Relaxed structures from a DFT study of the As vacancy at the Ga core of the 30° Shockley partial in GaAs (F-43m)

They can include metastable forms and reference structures, such as a clean host or a free molecule. Learned potentials proposed many of the starting structures, and made any amorphous part.

The defect in the perfect supercell (As287Ga288, charge -2, net moment 1 μB), relaxed in r2SCAN:
575
Lattice="20.8284 -19.6372 0 20.8284 19.6372 0 0 0 16.0337" pbc="T T T"
As 25.465 -10.634 -0.001
Ga 20.826 -9.826 -0.001
As 13.886 -7.366 -0.001
As 20.828 -7.37 0.001
Ga 23.146 -6.55 0.002
Ga 16.2 -6.547 0
As 9.255 -4.087 -0.002
As 16.197 -4.09 0.001
As 23.134 -4.095 0.005
Ga 11.569 -3.267 -0.001
Ga 18.513 -3.273 0.002
Ga 25.45 -3.277 0.006
As 11.568 -0.811 0
As 18.512 -0.817 0.002
As 25.454 -0.82 0.001
Ga 13.883 0.01 0.001
Ga 20.829 -0.003 0.002
As 6.941 2.466 -0.001
As 13.884 2.465 0.002
As 20.829 2.452 0.002
As 27.77 2.452 -0.001
Ga 9.255 3.293 -0.001
Ga 16.2 3.283 0.003
Ga 23.146 3.27 0
Ga 30.084 3.276 0.003
As 9.262 5.749 0.001
As 16.201 5.736 0.005
As 23.145 5.725 0.001
As 30.083 5.732 0.001
Ga 18.517 6.549 0.002
Ga 25.46 6.544 -0.001
Ga 11.574 6.584 -0.002
As 11.584 9.037 -0.001
As 18.52 8.999 0.002
As 25.46 9 -0.001
Ga 20.831 9.819 0.002
Ga 27.773 9.819 -0.002
Ga 13.899 9.851 0.002
As 13.923 12.29 0.024
As 20.833 12.271 -0.002
Ga 16.228 13.082 0.049
As 33.485 -4.058 1.797
Ga 35.815 -3.324 1.949
Ga 19.653 -16.38 1.999
As 19.666 -13.921 2
As 26.614 -13.903 2.004
Ga 15.039 -13.11 1.996
Ga 21.98 -13.097 2.002
As 15.042 -10.649 2
As 21.988 -10.64 2.003
As 28.937 -10.622 2.003
Ga 10.417 -9.821 2.002
Ga 17.355 -9.827 2.002
Ga 24.305 -9.817 2.003
Ga 31.254 -9.781 2.004
As 10.416 -7.364 2.002
As 17.357 -7.369 2.004
As 24.311 -7.364 2.004
As 31.259 -7.336 1.989
Ga 19.672 -6.55 2.006
Ga 12.73 -6.545 2.003
Ga 26.633 -6.543 1.998
Ga 33.582 -6.492 1.995
As 5.782 -4.087 2.002
As 12.726 -4.088 2.004
As 19.667 -4.094 2.008
As 26.612 -4.09 2.007
Ga 8.095 -3.267 2.002
Ga 15.041 -3.269 2.005
Ga 21.983 -3.278 2.009
Ga 28.936 -3.274 1.993
As 35.846 -0.854 1.971
As 1.14 -0.823 1.995
As 8.095 -0.811 2.002
As 15.039 -0.813 2.006
As 21.985 -0.822 2.007
As 28.924 -0.821 1.999
Ga 31.259 -0.055 1.953
Ga 3.454 -0.001 1.999
Ga 10.409 0.012 2.003
Ga 17.355 0.004 2.007
Ga 24.303 -0.006 2.006
Ga 38.15 -0.03 1.989
As 31.243 2.42 1.988
As 38.172 2.433 1.993
As 3.463 2.455 2.001
As 10.411 2.467 2.004
As 17.355 2.459 2.008
As 24.301 2.451 2.006
Ga 33.556 3.236 1.982
Ga 5.778 3.28 2.003
Ga 12.726 3.293 2.005
Ga 19.673 3.272 2.006
Ga 26.618 3.267 2.003
As 12.728 5.747 2.004
As 19.674 5.726 2.006
As 26.616 5.725 2.004
As 33.557 5.702 1.995
Ga 21.988 6.544 2.005
Ga 28.931 6.545 2.005
Ga 8.102 6.565 2.005
Ga 15.046 6.563 2.011
As 15.048 9.012 2.012
As 21.99 8.998 2.005
As 28.93 9.002 2.004
Ga 17.367 9.812 2.014
Ga 24.303 9.819 2.003
As 17.39 12.256 2.031
As 24.303 12.274 2.002
Ga 19.685 13.087 2.013
Ga 26.614 13.095 2.002
As 19.651 15.538 1.988
Ga 21.963 16.358 1.996
Ga 32.432 -3.302 3.916
As 20.819 -17.19 4.004
Ga 23.132 -16.367 4.006
As 16.197 -13.922 4.003
As 23.14 -13.911 4.007
Ga 18.51 -13.101 4.005
Ga 25.455 -13.087 4.008
As 11.574 -10.647 4.004
As 18.515 -10.643 4.007
As 25.462 -10.633 4.01
Ga 13.887 -9.826 4.005
Ga 20.83 -9.822 4.008
Ga 27.779 -9.809 4.008
As 13.886 -7.368 4.007
As 20.833 -7.367 4.009
As 27.782 -7.357 4.01
Ga 9.259 -6.544 4.006
Ga 16.201 -6.548 4.009
Ga 23.152 -6.548 4.009
Ga 30.105 -6.539 3.999
As 9.255 -4.087 4.006
As 16.196 -4.091 4.01
As 23.143 -4.094 4.014
As 30.097 -4.087 3.999
As 36.999 -4.095 3.977
Ga 4.618 -3.27 4.004
Ga 11.568 -3.267 4.007
Ga 18.512 -3.274 4.012
Ga 25.463 -3.28 4.013
As 4.619 -0.815 4.004
As 11.567 -0.81 4.008
As 18.511 -0.818 4.011
As 25.459 -0.823 4.01
As 32.397 -0.84 3.985
As 39.325 -0.829 3.997
Ga 6.933 0.006 4.006
Ga 13.881 0.011 4.009
Ga 20.829 -0.004 4.01
Ga 27.78 -0.008 4.005
Ga 34.711 -0.029 3.982
Ga 41.636 -0.01 4.001
As 27.774 2.45 4.007
As 34.71 2.434 3.997
As 6.938 2.461 4.008
As 13.882 2.466 4.01
As 20.829 2.45 4.01
Ga 30.098 3.249 3.995
Ga 9.253 3.286 4.009
Ga 16.198 3.282 4.013
Ga 23.146 3.269 4.009
Ga 37.02 3.255 3.999
As 9.257 5.739 4.01
As 16.2 5.734 4.016
As 23.146 5.724 4.008
As 30.089 5.713 4.002
Ga 18.518 6.543 4.014
Ga 25.461 6.544 4.007
Ga 32.404 6.529 4
Ga 11.572 6.567 4.011
As 11.573 9.018 4.011
As 18.523 8.992 4.016
As 25.462 8.999 4.006
Ga 13.888 9.845 4.012
Ga 20.834 9.816 4.011
Ga 27.774 9.821 4.006
As 13.88 12.294 4.016
As 20.842 12.27 4.015
As 27.774 12.277 4.005
Ga 16.199 13.091 4.01
Ga 23.149 13.091 4.01
As 23.133 15.546 4.002
Ga 18.486 16.35 3.992
Ga 19.66 -16.373 6.009
As 19.669 -13.916 6.011
As 26.614 -13.904 6.014
Ga 15.042 -13.103 6.009
Ga 21.982 -13.093 6.012
As 15.044 -10.644 6.011
As 21.989 -10.638 6.013
As 28.934 -10.625 6.017
Ga 10.418 -9.825 6.009
Ga 17.358 -9.824 6.012
Ga 24.306 -9.816 6.015
Ga 31.251 -9.797 6.019
As 10.416 -7.366 6.01
As 17.36 -7.367 6.013
As 24.309 -7.362 6.016
As 31.25 -7.347 6.021
Ga 12.729 -6.546 6.011
Ga 19.676 -6.548 6.015
Ga 26.63 -6.543 6.018
Ga 33.57 -6.526 6.03
As 5.783 -4.087 6.008
As 12.725 -4.089 6.012
As 19.671 -4.093 6.016
As 26.63 -4.089 6.016
As 33.537 -4.078 6.014
Ga 8.096 -3.267 6.01
Ga 15.038 -3.269 6.013
Ga 21.989 -3.278 6.018
Ga 28.959 -3.28 6.018
Ga 35.857 -3.294 5.997
As 1.145 -0.821 6.008
As 8.094 -0.812 6.011
As 15.038 -0.812 6.014
As 21.986 -0.822 6.015
As 28.933 -0.824 6.011
As 35.858 -0.833 6.004
Ga 3.458 0 6.01
Ga 10.408 0.011 6.013
Ga 17.354 0.004 6.016
Ga 24.304 -0.006 6.013
Ga 31.258 -0.029 6.003
Ga 38.169 -0.017 6.005
As 31.245 2.436 6.007
As 38.178 2.443 6.007
As 3.465 2.456 6.011
As 10.411 2.465 6.014
As 17.354 2.459 6.018
As 24.303 2.45 6.012
Ga 5.779 3.279 6.012
Ga 12.726 3.289 6.016
Ga 19.673 3.268 6.014
Ga 26.62 3.268 6.011
Ga 33.559 3.253 6.005
As 12.727 5.743 6.018
As 19.677 5.719 6.015
As 26.618 5.725 6.01
As 33.558 5.714 6.008
Ga 21.99 6.542 6.013
Ga 28.934 6.54 6.005
Ga 8.101 6.56 6.016
Ga 15.042 6.566 6.02
As 15.039 9.019 6.023
As 21.994 8.996 6.012
As 28.932 8.998 6.008
Ga 17.358 9.822 6.015
Ga 24.305 9.818 6.011
As 17.359 12.273 6.014
As 24.31 12.273 6.011
Ga 19.67 13.09 6.012
Ga 26.619 13.095 6.01
As 19.654 15.544 6.003
Ga 21.968 16.36 6.006
As 20.821 -17.188 8.014
Ga 23.133 -16.365 8.016
As 16.199 -13.919 8.015
As 23.142 -13.909 8.017
Ga 18.512 -13.098 8.016
Ga 25.457 -13.085 8.019
As 11.574 -10.644 8.014
As 18.517 -10.641 8.017
As 25.464 -10.631 8.021
Ga 13.887 -9.824 8.015
Ga 20.832 -9.82 8.019
Ga 27.781 -9.806 8.025
As 13.886 -7.367 8.016
As 20.836 -7.365 8.02
As 27.786 -7.354 8.027
Ga 9.26 -6.544 8.014
Ga 16.201 -6.547 8.017
Ga 23.156 -6.546 8.024
Ga 30.109 -6.535 8.042
As 9.255 -4.087 8.015
As 16.195 -4.091 8.017
As 23.152 -4.092 8.021
As 30.102 -4.083 8.038
As 37.006 -4.093 8.012
Ga 4.622 -3.27 8.011
Ga 11.568 -3.267 8.016
Ga 18.51 -3.273 8.017
Ga 25.477 -3.279 8.026
As 4.62 -0.815 8.015
As 11.567 -0.81 8.018
As 18.512 -0.818 8.018
As 25.459 -0.822 8.017
As 32.398 -0.832 8.024
As 39.329 -0.827 8.014
Ga 6.934 0.007 8.016
Ga 13.881 0.011 8.019
Ga 20.829 -0.003 8.018
Ga 27.779 -0.008 8.018
Ga 34.714 -0.023 8.024
Ga 41.64 -0.008 8.014
As 34.711 2.439 8.014
As 6.939 2.462 8.018
As 13.881 2.467 8.021
As 20.83 2.451 8.019
As 27.774 2.451 8.014
Ga 9.253 3.288 8.019
Ga 16.197 3.286 8.021
Ga 23.146 3.269 8.016
Ga 30.092 3.266 8.01
Ga 37.022 3.258 8.016
As 9.258 5.741 8.021
As 16.197 5.74 8.025
As 23.147 5.724 8.017
As 30.087 5.725 8.01
Ga 18.518 6.542 8.015
Ga 25.462 6.544 8.014
Ga 32.404 6.534 8.015
Ga 11.573 6.571 8.024
As 11.574 9.022 8.029
As 18.523 8.991 8.011
As 25.462 9 8.015
Ga 20.833 9.816 8.014
Ga 27.775 9.819 8.012
Ga 13.889 9.851 8.035
As 20.84 12.269 8.009
As 27.775 12.275 8.014
Ga 16.199 13.092 8.017
Ga 23.148 13.091 8.011
As 23.14 15.546 8.008
Ga 18.491 16.353 8.014
Ga 32.435 -3.294 8.11
As 13.879 12.303 8.051
Ga 19.657 -16.376 10.019
As 19.669 -13.917 10.021
As 26.617 -13.9 10.024
Ga 15.041 -13.105 10.021
Ga 21.983 -13.093 10.022
As 15.043 -10.645 10.02
As 21.992 -10.637 10.024
As 28.941 -10.616 10.031
Ga 10.417 -9.821 10.018
Ga 17.357 -9.825 10.021
Ga 24.31 -9.813 10.028
Ga 31.256 -9.774 10.036
As 10.416 -7.364 10.019
As 17.357 -7.367 10.021
As 24.318 -7.359 10.029
Ga 12.73 -6.545 10.02
Ga 19.673 -6.549 10.022
Ga 26.643 -6.536 10.041
As 5.783 -4.087 10.017
As 12.726 -4.088 10.02
As 19.667 -4.093 10.02
As 26.636 -4.084 10.033
Ga 8.096 -3.267 10.019
Ga 15.04 -3.269 10.021
Ga 21.983 -3.277 10.019
Ga 35.83 -3.314 10.034
As 1.143 -0.822 10.021
As 8.096 -0.811 10.021
As 15.039 -0.813 10.022
As 21.985 -0.821 10.021
As 28.926 -0.816 10.023
As 35.852 -0.844 10.034
Ga 3.456 0.001 10.02
Ga 10.409 0.013 10.022
Ga 17.355 0.005 10.022
Ga 24.304 -0.005 10.021
Ga 31.243 -0.01 10.028
Ga 38.156 -0.024 10.02
As 38.176 2.438 10.021
As 3.465 2.457 10.021
As 10.412 2.468 10.024
As 17.356 2.459 10.023
As 24.301 2.452 10.02
As 31.239 2.453 10.016
Ga 33.559 3.248 10.027
Ga 5.78 3.283 10.022
Ga 12.726 3.295 10.026
Ga 19.673 3.273 10.022
Ga 26.619 3.268 10.019
As 19.674 5.726 10.023
As 26.617 5.726 10.018
As 33.558 5.712 10.021
As 12.727 5.75 10.031
Ga 21.989 6.544 10.02
Ga 28.931 6.546 10.015
Ga 8.104 6.569 10.026
Ga 15.041 6.576 10.031
As 15.041 9.03 10.042
As 21.991 8.998 10.02
As 28.93 9.002 10.017
Ga 17.366 9.809 10.014
Ga 24.303 9.819 10.018
As 17.384 12.25 9.997
As 24.304 12.274 10.018
Ga 19.682 13.085 10.012
Ga 26.615 13.094 10.018
As 19.668 15.538 10.011
Ga 21.975 16.359 10.012
As 31.264 -7.328 10.055
Ga 33.585 -6.478 10.081
Ga 28.972 -3.273 10.064
As 33.501 -4.036 10.228
As 20.817 -17.193 12.024
Ga 23.13 -16.365 12.026
As 16.197 -13.927 12.025
As 23.143 -13.909 12.027
Ga 18.507 -13.104 12.026
Ga 25.46 -13.079 12.03
As 11.573 -10.641 12.023
As 18.514 -10.645 12.025
As 25.473 -10.626 12.032
Ga 13.887 -9.823 12.024
Ga 20.828 -9.824 12.026
Ga 27.793 -9.789 12.041
As 13.886 -7.365 12.024
As 20.829 -7.368 12.026
As 27.816 -7.339 12.044
Ga 9.258 -6.543 12.023
Ga 16.201 -6.546 12.025
Ga 23.147 -6.549 12.028
As 9.255 -4.087 12.024
As 16.197 -4.09 12.025
As 23.132 -4.094 12.023
As 37.037 -4.13 11.999
Ga 4.621 -3.27 12.022
Ga 11.568 -3.267 12.025
Ga 18.513 -3.273 12.026
Ga 25.448 -3.277 12.021
As 4.623 -0.814 12.023
As 11.568 -0.811 12.026
As 18.512 -0.817 12.026
As 25.456 -0.82 12.025
As 32.372 -0.806 12.035
As 39.317 -0.841 12.024
Ga 6.936 0.01 12.025
Ga 13.883 0.01 12.027
Ga 20.829 -0.002 12.026
Ga 27.778 -0.006 12.034
Ga 41.627 -0.012 12.026
As 34.713 2.421 12.03
As 6.942 2.467 12.026
As 13.884 2.465 12.028
As 20.83 2.452 12.026
As 27.77 2.453 12.023
Ga 37.014 3.249 12.03
Ga 9.256 3.295 12.029
Ga 16.2 3.284 12.027
Ga 23.147 3.27 12.025
Ga 30.085 3.275 12.019
As 16.201 5.737 12.029
As 23.146 5.726 12.025
As 30.084 5.732 12.02
As 9.264 5.751 12.03
Ga 18.518 6.55 12.027
Ga 25.46 6.545 12.023
Ga 32.402 6.538 12.022
Ga 11.576 6.589 12.037
As 11.586 9.045 12.041
As 18.519 9 12.027
As 25.46 9 12.023
Ga 20.831 9.818 12.023
Ga 27.773 9.82 12.022
As 20.833 12.271 12.024
As 27.773 12.276 12.023
Ga 16.217 13.07 11.979
Ga 23.142 13.091 12.023
As 23.139 15.546 12.02
Ga 18.498 16.343 12.021
Ga 30.144 -6.486 12.09
As 30.151 -4.043 12.067
Ga 34.69 -0.05 12.065
Ga 13.891 9.893 12.053
As 13.889 12.346 12.098
Ga 32.522 -3.245 12.587
Ga 35.505 -3.769 13.933
Ga 19.626 -16.413 14.026
As 19.654 -13.944 14.027
As 26.635 -13.882 14.031
Ga 15.04 -13.102 14.027
Ga 21.969 -13.109 14.029
As 21.981 -10.65 14.03
As 15.043 -10.643 14.028
As 28.993 -10.566 14.036
Ga 10.416 -9.821 14.027
Ga 17.356 -9.824 14.029
Ga 24.298 -9.823 14.031
Ga 31.321 -9.651 14.038
As 10.416 -7.363 14.028
As 17.357 -7.367 14.03
As 24.301 -7.369 14.032
As 31.464 -7.166 14.047
Ga 12.729 -6.545 14.028
Ga 19.673 -6.549 14.031
Ga 26.62 -6.545 14.033
As 5.783 -4.087 14.027
As 12.726 -4.088 14.029
As 19.667 -4.093 14.031
As 26.578 -4.092 14.028
Ga 8.095 -3.267 14.028
Ga 15.041 -3.269 14.03
Ga 21.984 -3.276 14.031
Ga 28.894 -3.297 14.024
As 35.762 -1.095 14.011
As 1.148 -0.822 14.025
As 8.096 -0.811 14.028
As 15.04 -0.813 14.031
As 21.984 -0.821 14.031
As 28.931 -0.825 14.028
Ga 38.059 -0.133 14.02
Ga 3.46 0.005 14.027
Ga 10.41 0.012 14.03
Ga 17.356 0.005 14.031
Ga 24.302 -0.005 14.03
Ga 31.252 0.03 14.034
As 38.142 2.365 14.023
As 3.472 2.463 14.028
As 10.413 2.467 14.031
As 17.356 2.459 14.032
As 24.301 2.452 14.03
As 31.229 2.479 14.03
Ga 5.788 3.296 14.029
Ga 12.727 3.292 14.032
Ga 19.674 3.273 14.031
Ga 26.618 3.27 14.029
Ga 33.555 3.257 14.025
As 12.731 5.746 14.034
As 19.674 5.726 14.031
As 26.615 5.727 14.028
As 33.557 5.718 14.026
Ga 21.989 6.545 14.03
Ga 28.93 6.545 14.027
Ga 8.126 6.606 14.032
Ga 15.047 6.566 14.033
As 15.052 9.015 14.035
As 21.989 8.999 14.029
As 28.93 9.002 14.027
Ga 17.364 9.835 14.032
Ga 24.302 9.819 14.028
As 17.354 12.278 14.03
As 24.303 12.274 14.027
Ga 19.661 13.083 14.027
Ga 26.614 13.094 14.027
As 19.667 15.537 14.024
Ga 21.973 16.359 14.026
Ga 33.899 -5.987 14.141
Ga 32.416 -3.432 15.447
As 20.813 -17.197 16.028
Ga 23.127 -16.369 16.029
As 16.193 -13.937 16.026
As 23.14 -13.914 16.032
Ga 18.503 -13.109 16.029
Ga 25.455 -13.086 16.032
As 11.573 -10.641 16.031
As 18.511 -10.65 16.032
Ga 13.887 -9.823 16.032
Ga 27.782 -9.801 16.028
As 27.795 -7.356 16.028
Ga 9.258 -6.544 16.032
Ga 30.117 -6.511 15.991
As 30.06 -4.074 16.02
As 36.979 -4.118 15.976
Ga 4.621 -3.27 16.031
As 32.377 -0.92 15.982
As 4.622 -0.814 16.03
As 39.31 -0.846 16.019
Ga 34.674 -0.085 15.969
Ga 6.935 0.01 16.032
Ga 27.776 -0.009 16.022
Ga 41.622 -0.017 16.022
As 34.704 2.396 16.013
Ga 37.006 3.235 16.017
Ga 32.402 6.537 16.03
As 27.773 12.276 16.032
Ga 23.141 13.091 16.031
As 23.138 15.546 16.03
Ga 18.459 16.337 16.011
